Relaxed structures from a DFT study of the reaction GaCH3(g) + NH2* → NH(GaH(CH3))* (insertion in a surface bond) at a surface Al atom on otherwise H-covered AlN(0001)

They can include metastable forms and reference structures, such as a clean host or a free molecule. Learned potentials proposed many of the starting structures, and made any amorphous part.

A slab (Al48B3CF9GaH22N49), relaxed in r2SCAN+rVV10 with the first 45 atoms held:
133
Lattice="10.7519 0 0 -5.3759 9.3114 0 0 0 27.5" pbc="T T F"
F 3.006 1.156 6
F 8.248 2.026 6
F -0.502 3.026 6
F -2.37 4.259 6
F 2.872 5.129 6
F 4.874 6.13 6
F 3.006 7.363 6
F -2.504 8.233 6
F -0.502 9.234 6
B 3.584 0 6.457
B -1.792 3.104 6.457
B 3.584 6.208 6.457
H 8.96 0 6.987
H 0.896 1.552 6.987
H 6.272 1.552 6.987
H 3.584 3.104 6.987
H 0.896 4.656 6.987
H 6.272 4.656 6.987
H -1.792 6.208 6.987
H -4.48 7.76 6.987
H 0.896 7.76 6.987
N 3.584 0 7.997
N 8.96 0 7.997
N 0.896 1.552 7.997
N 6.272 1.552 7.997
N -1.792 3.104 7.997
N 3.584 3.104 7.997
N 0.896 4.656 7.997
N 6.272 4.656 7.997
N -1.792 6.208 7.997
N 3.584 6.208 7.997
N -4.48 7.76 7.997
N 0.896 7.76 7.997
Al 1.792 0 8.585
Al 7.168 0 8.585
Al -0.896 1.552 8.585
Al 4.48 1.552 8.585
Al 1.792 3.104 8.585
Al 7.168 3.104 8.585
Al -0.896 4.656 8.585
Al 4.48 4.656 8.585
Al -3.584 6.208 8.585
Al 1.792 6.208 8.585
Al -0.896 7.76 8.585
Al 4.48 7.76 8.585
N 9.856 1.55 10.478
N 4.484 1.558 10.467
N 1.79 3.106 10.458
N 7.167 3.112 10.474
N 4.483 4.648 10.466
N -0.894 4.666 10.481
N -3.582 6.207 10.467
N 1.783 6.209 10.472
N -0.893 7.752 10.466
N 4.484 7.76 10.476
N -3.593 9.309 10.466
N 1.793 9.303 10.459
Al 0.901 1.551 11.084
Al 6.279 1.552 11.068
Al -1.79 3.111 11.09
Al 3.583 3.106 11.09
Al 0.898 4.659 11.095
Al 6.263 4.659 11.098
Al -1.79 6.218 11.107
Al 3.58 6.197 11.08
Al -4.477 7.759 11.095
Al 0.887 7.755 11.103
Al -1.792 9.306 11.071
Al 3.584 9.307 11.087
N 6.299 1.549 12.928
N 3.581 -0.001 12.95
N 0.904 1.551 12.956
N -1.783 3.116 13.011
N 3.574 3.1 12.959
N 0.902 4.659 12.97
N 6.253 4.66 12.98
N -1.794 6.229 12.993
N 3.577 6.185 12.971
N -4.474 7.753 12.976
N 0.88 7.761 12.984
N 3.587 9.301 12.968
Al 4.502 1.549 13.527
Al 4.477 7.733 13.546
Al 1.802 0.008 13.584
Al -0.868 1.531 13.553
Al 1.79 3.101 13.606
Al 7.136 3.106 13.561
Al 4.459 4.625 13.633
Al -0.871 4.703 13.583
Al 1.784 6.212 13.604
Al 7.167 6.198 13.608
Al 1.783 9.308 13.579
Al -0.909 7.792 13.655
N 4.584 1.552 15.357
N 4.47 7.727 15.43
N 1.771 -0.001 15.464
N 9.859 1.542 15.461
N 1.761 3.092 15.469
N 7.174 3.128 15.456
N 4.436 4.592 15.538
N -0.89 4.692 15.488
N 1.78 6.214 15.478
N 7.147 6.202 15.493
N 1.815 9.302 15.451
N -0.926 7.826 15.557
Al -1.78 3.12 15.71
Al 6.265 7.764 15.959
Al 3.588 9.292 15.952
Al 6.309 1.546 16.114
Al 0.916 4.651 16.149
Al 3.559 6.17 16.055
Al 3.565 0.167 16.167
Al 0.94 1.551 16.223
Al 3.545 2.924 16.159
Al 6.245 4.646 16.159
Al -1.81 6.251 16.19
Al 0.889 7.776 16.154
H 6.475 1.563 17.7
H 0.97 4.65 17.747
H 1.055 7.777 17.747
H 6.046 7.861 17.695
H 3.728 9.161 17.677
H 0.568 1.437 17.774
H 6.215 4.692 17.759
H -1.862 6.192 17.779
N 3.672 6.376 17.973
H 4.153 5.576 18.386
H 2.728 6.382 18.367
Ga 4.605 8.024 18.535
C 4.84 8.465 20.4
H 0.011 0.091 20.483
H 5.405 7.677 20.898
H 3.868 8.57 20.881

A slab (Al48B3CF9GaH22N49), relaxed in r2SCAN+rVV10 with the first 45 atoms held:
133
Lattice="10.7519 0 0 -5.3759 9.3114 0 0 0 27.5" pbc="T T F"
F 3.006 1.156 6
F 8.248 2.026 6
F -0.502 3.026 6
F -2.37 4.259 6
F 2.872 5.129 6
F 4.874 6.13 6
F 3.006 7.363 6
F -2.504 8.233 6
F -0.502 9.234 6
B 3.584 0 6.457
B -1.792 3.104 6.457
B 3.584 6.208 6.457
H 8.96 0 6.987
H 0.896 1.552 6.987
H 6.272 1.552 6.987
H 3.584 3.104 6.987
H 0.896 4.656 6.987
H 6.272 4.656 6.987
H -1.792 6.208 6.987
H -4.48 7.76 6.987
H 0.896 7.76 6.987
N 3.584 0 7.997
N 8.96 0 7.997
N 0.896 1.552 7.997
N 6.272 1.552 7.997
N -1.792 3.104 7.997
N 3.584 3.104 7.997
N 0.896 4.656 7.997
N 6.272 4.656 7.997
N -1.792 6.208 7.997
N 3.584 6.208 7.997
N -4.48 7.76 7.997
N 0.896 7.76 7.997
Al 1.792 0 8.585
Al 7.168 0 8.585
Al -0.896 1.552 8.585
Al 4.48 1.552 8.585
Al 1.792 3.104 8.585
Al 7.168 3.104 8.585
Al -0.896 4.656 8.585
Al 4.48 4.656 8.585
Al -3.584 6.208 8.585
Al 1.792 6.208 8.585
Al -0.896 7.76 8.585
Al 4.48 7.76 8.585
N 1.786 -0.001 10.469
N -0.895 1.55 10.479
N 4.483 1.558 10.467
N 1.793 3.104 10.46
N 7.164 3.106 10.477
N 4.483 4.647 10.467
N -0.894 4.662 10.479
N -3.583 6.208 10.464
N 1.782 6.208 10.468
N -0.892 7.753 10.467
N 4.485 7.765 10.473
N 1.791 9.309 10.462
Al 0.902 1.552 11.087
Al 6.269 1.551 11.086
Al -1.792 3.108 11.091
Al 3.585 3.102 11.097
Al 0.9 4.657 11.093
Al 6.267 4.658 11.091
Al -1.79 6.215 11.097
Al 3.58 6.201 11.071
Al -4.476 7.761 11.093
Al 0.89 7.756 11.098
Al -1.789 9.31 11.078
Al 3.582 9.309 11.087
N 3.586 0 12.961
N 6.274 1.548 12.957
N 0.905 1.553 12.962
N -1.791 3.11 13.013
N 3.58 3.098 12.97
N 0.904 4.655 12.968
N 6.263 4.662 12.968
N -1.793 6.219 12.975
N 3.578 6.196 12.955
N -4.473 7.757 12.973
N 0.889 7.76 12.973
N 3.581 9.306 12.968
Al 4.478 7.74 13.543
Al 1.806 0.008 13.586
Al -0.872 1.53 13.551
Al 4.482 1.548 13.593
Al 1.796 3.102 13.613
Al 7.128 3.105 13.567
Al 4.469 4.644 13.6
Al -0.872 4.696 13.576
Al -3.58 6.201 13.599
Al 1.788 6.21 13.595
Al -0.9 7.773 13.625
Al 1.778 9.309 13.589
N 4.474 7.743 15.426
N 1.78 0.007 15.466
N 4.519 1.548 15.455
N 9.851 1.542 15.464
N 1.778 3.09 15.48
N 7.157 3.121 15.464
N 4.469 4.645 15.479
N -0.887 4.674 15.476
N 1.791 6.206 15.468
N 7.161 6.212 15.48
N -0.897 7.77 15.503
N 1.802 9.309 15.464
Al -1.795 3.119 15.708
Al 3.57 6.185 16.038
Al -4.478 7.768 15.965
Al 3.577 9.292 15.964
Al 6.252 4.665 16.146
Al 0.894 7.759 16.144
Al 3.586 0.037 16.178
Al 6.282 1.545 16.157
Al 0.917 1.554 16.175
Al 3.577 3.053 16.17
Al 0.917 4.649 16.153
Al -1.798 6.232 16.176
H 6.47 1.564 17.739
H 0.929 4.67 17.747
H 6.21 4.728 17.744
H 1.049 7.757 17.738
H 6.049 7.85 17.697
H 3.749 9.163 17.686
H 0.699 1.46 17.755
H -1.847 6.166 17.763
N 3.67 6.367 17.957
H 2.723 6.371 18.343
H 4.138 5.551 18.356
Ga 4.61 7.998 18.541
C 4.836 8.435 20.409
H 0.011 0.059 20.497
H 5.395 7.644 20.907
H 3.863 8.544 20.885

A slab (Al48B3CF9GaH22N49), relaxed in r2SCAN+rVV10 with the first 45 atoms held:
133
Lattice="10.7519 0 0 -5.3759 9.3114 0 0 0 27.5" pbc="T T F"
F 3.006 1.156 6
F 8.248 2.026 6
F -0.502 3.026 6
F -2.37 4.259 6
F 2.872 5.129 6
F 4.874 6.13 6
F 3.006 7.363 6
F -2.504 8.233 6
F -0.502 9.234 6
B 3.584 0 6.457
B -1.792 3.104 6.457
B 3.584 6.208 6.457
H 8.96 0 6.987
H 0.896 1.552 6.987
H 6.272 1.552 6.987
H 3.584 3.104 6.987
H 0.896 4.656 6.987
H 6.272 4.656 6.987
H -1.792 6.208 6.987
H -4.48 7.76 6.987
H 0.896 7.76 6.987
N 3.584 0 7.997
N 8.96 0 7.997
N 0.896 1.552 7.997
N 6.272 1.552 7.997
N -1.792 3.104 7.997
N 3.584 3.104 7.997
N 0.896 4.656 7.997
N 6.272 4.656 7.997
N -1.792 6.208 7.997
N 3.584 6.208 7.997
N -4.48 7.76 7.997
N 0.896 7.76 7.997
Al 1.792 0 8.585
Al 7.168 0 8.585
Al -0.896 1.552 8.585
Al 4.48 1.552 8.585
Al 1.792 3.104 8.585
Al 7.168 3.104 8.585
Al -0.896 4.656 8.585
Al 4.48 4.656 8.585
Al -3.584 6.208 8.585
Al 1.792 6.208 8.585
Al -0.896 7.76 8.585
Al 4.48 7.76 8.585
N 9.858 1.546 10.478
N 4.484 1.557 10.47
N 1.789 3.104 10.456
N 7.165 3.104 10.482
N -0.895 4.661 10.478
N 4.484 4.651 10.47
N -3.585 6.21 10.463
N 1.785 6.21 10.468
N -0.891 7.753 10.468
N 4.485 7.766 10.468
N -3.591 9.308 10.468
N 1.791 9.309 10.462
Al 0.901 1.547 11.089
Al 6.27 1.546 11.089
Al -1.787 3.104 11.089
Al 3.581 3.104 11.082
Al 0.901 4.66 11.088
Al 6.271 4.661 11.089
Al -1.792 6.215 11.094
Al 3.583 6.213 11.078
Al -4.483 7.763 11.1
Al 0.893 7.757 11.1
Al -1.793 9.306 11.079
Al 3.583 9.305 11.093
N 0.907 1.545 12.961
N 6.271 1.543 12.97
N -1.784 3.104 13.012
N 3.57 3.104 12.953
N 0.906 4.662 12.961
N 6.271 4.664 12.971
N -1.797 6.219 12.97
N 3.585 6.212 12.965
N 0.894 7.762 12.977
N 6.271 7.758 12.977
N -1.791 9.307 12.964
N 3.579 9.3 12.97
Al 7.142 3.103 13.54
Al -0.869 1.509 13.565
Al 4.466 1.553 13.563
Al 1.782 3.104 13.589
Al -0.869 4.699 13.565
Al 4.466 4.654 13.562
Al -3.582 6.221 13.605
Al 1.796 6.215 13.607
Al -0.895 7.764 13.617
Al 4.482 7.756 13.615
Al -3.579 9.304 13.609
Al 1.794 9.298 13.605
N 4.481 1.576 15.446
N 4.481 4.634 15.448
N 7.16 0.012 15.485
N -0.878 1.537 15.458
N 1.791 3.104 15.456
N 7.173 3.104 15.469
N -0.878 4.67 15.458
N 1.793 6.213 15.479
N 7.16 6.196 15.485
N -0.904 7.748 15.495
N 4.471 7.771 15.494
N -3.583 9.305 15.481
Al -1.756 3.104 15.687
Al 6.251 1.535 16.006
Al 3.561 3.103 16.029
Al 6.253 4.672 16.005
Al 3.584 6.21 16.109
Al -1.79 9.31 16.127
Al 8.95 0.002 16.172
Al 0.922 1.548 16.153
Al 0.922 4.659 16.152
Al -1.801 6.207 16.172
Al 0.889 7.758 16.18
Al 6.266 7.762 16.179
H 0.922 1.612 17.745
H 6.189 1.802 17.726
H 6.185 4.413 17.725
H 0.929 4.598 17.744
H 8.897 0.161 17.754
H -1.857 6.043 17.754
H 6.285 7.723 17.768
H 0.922 7.787 17.768
N 3.709 3.098 17.942
H 3.234 2.261 18.306
H 3.21 3.91 18.324
Ga 5.558 3.107 18.577
C 6.03 3.106 20.449
H 7.11 3.182 20.564
H 5.687 2.18 20.91
H 5.558 3.953 20.946

A slab (Al48B3CF9GaH22N49), relaxed in r2SCAN+rVV10 with the first 45 atoms held:
133
Lattice="10.7519 0 0 -5.3759 9.3114 0 0 0 27.5" pbc="T T F"
F 3.006 1.156 6
F 8.248 2.026 6
F -0.502 3.026 6
F -2.37 4.259 6
F 2.872 5.129 6
F 4.874 6.13 6
F 3.006 7.363 6
F -2.504 8.233 6
F -0.502 9.234 6
B 3.584 0 6.457
B -1.792 3.104 6.457
B 3.584 6.208 6.457
H 8.96 0 6.987
H 0.896 1.552 6.987
H 6.272 1.552 6.987
H 3.584 3.104 6.987
H 0.896 4.656 6.987
H 6.272 4.656 6.987
H -1.792 6.208 6.987
H -4.48 7.76 6.987
H 0.896 7.76 6.987
N 3.584 0 7.997
N 8.96 0 7.997
N 0.896 1.552 7.997
N 6.272 1.552 7.997
N -1.792 3.104 7.997
N 3.584 3.104 7.997
N 0.896 4.656 7.997
N 6.272 4.656 7.997
N -1.792 6.208 7.997
N 3.584 6.208 7.997
N -4.48 7.76 7.997
N 0.896 7.76 7.997
Al 1.792 0 8.585
Al 7.168 0 8.585
Al -0.896 1.552 8.585
Al 4.48 1.552 8.585
Al 1.792 3.104 8.585
Al 7.168 3.104 8.585
Al -0.896 4.656 8.585
Al 4.48 4.656 8.585
Al -3.584 6.208 8.585
Al 1.792 6.208 8.585
Al -0.896 7.76 8.585
Al 4.48 7.76 8.585
N -0.893 1.547 10.478
N 4.483 1.557 10.471
N 1.792 3.104 10.459
N 7.164 3.104 10.484
N -0.894 4.661 10.478
N 4.483 4.651 10.471
N -3.585 6.209 10.462
N 1.785 6.21 10.467
N -0.891 7.753 10.467
N 4.484 7.766 10.467
N -3.591 9.308 10.467
N 1.791 9.31 10.462
Al 0.902 1.547 11.089
Al 6.268 1.545 11.089
Al -1.786 3.104 11.088
Al 3.583 3.104 11.089
Al 0.902 4.661 11.089
Al 6.269 4.662 11.089
Al -1.792 6.215 11.092
Al 3.582 6.213 11.077
Al 0.893 7.756 11.099
Al 6.268 7.763 11.099
Al -1.794 9.306 11.077
Al 3.584 9.304 11.092
N 0.908 1.546 12.961
N 6.268 1.543 12.972
N -1.783 3.104 13.012
N 3.577 3.104 12.964
N 0.908 4.661 12.961
N 6.268 4.665 12.972
N -1.797 6.219 12.967
N 3.582 6.213 12.961
N 0.893 7.761 12.975
N 6.269 7.758 12.975
N -1.794 9.306 12.961
N 3.579 9.3 12.967
Al 7.142 3.104 13.529
Al -0.867 1.507 13.562
Al 4.462 1.544 13.57
Al 1.784 3.104 13.593
Al -0.867 4.701 13.562
Al 4.462 4.664 13.57
Al -3.581 6.223 13.601
Al 1.797 6.216 13.609
Al -0.896 7.764 13.616
Al 4.479 7.754 13.617
Al -3.579 9.303 13.608
Al 1.795 9.296 13.601
N 7.16 0.011 15.48
N -0.878 1.537 15.454
N 4.479 1.563 15.455
N 1.793 3.104 15.461
N 7.172 3.104 15.455
N 4.479 4.644 15.454
N -0.878 4.67 15.454
N 1.788 6.216 15.476
N 7.16 6.197 15.48
N -0.907 7.746 15.489
N 4.469 7.773 15.489
N -3.588 9.303 15.476
Al -1.757 3.104 15.67
Al 6.257 1.537 15.984
Al 3.566 3.104 16.031
Al 6.256 4.671 15.984
Al 0.92 1.545 16.148
Al 0.92 4.662 16.149
Al 8.951 0.001 16.168
Al -1.801 6.207 16.168
Al 3.574 6.223 16.153
Al 0.884 7.756 16.17
Al 6.26 7.763 16.17
Al -1.802 9.296 16.15
H 8.895 0.172 17.749
H 0.929 1.602 17.741
H 6.215 1.812 17.712
H 6.215 4.399 17.712
H 0.926 4.604 17.741
H -1.856 6.035 17.749
H 6.28 7.704 17.759
H 0.898 7.818 17.759
N 3.725 3.106 17.953
H 3.236 2.291 18.334
H 3.241 3.926 18.329
Ga 5.58 3.105 18.572
C 6.064 3.104 20.44
H 7.146 3.163 20.546
H 5.71 2.187 20.91
H 5.611 3.962 20.937
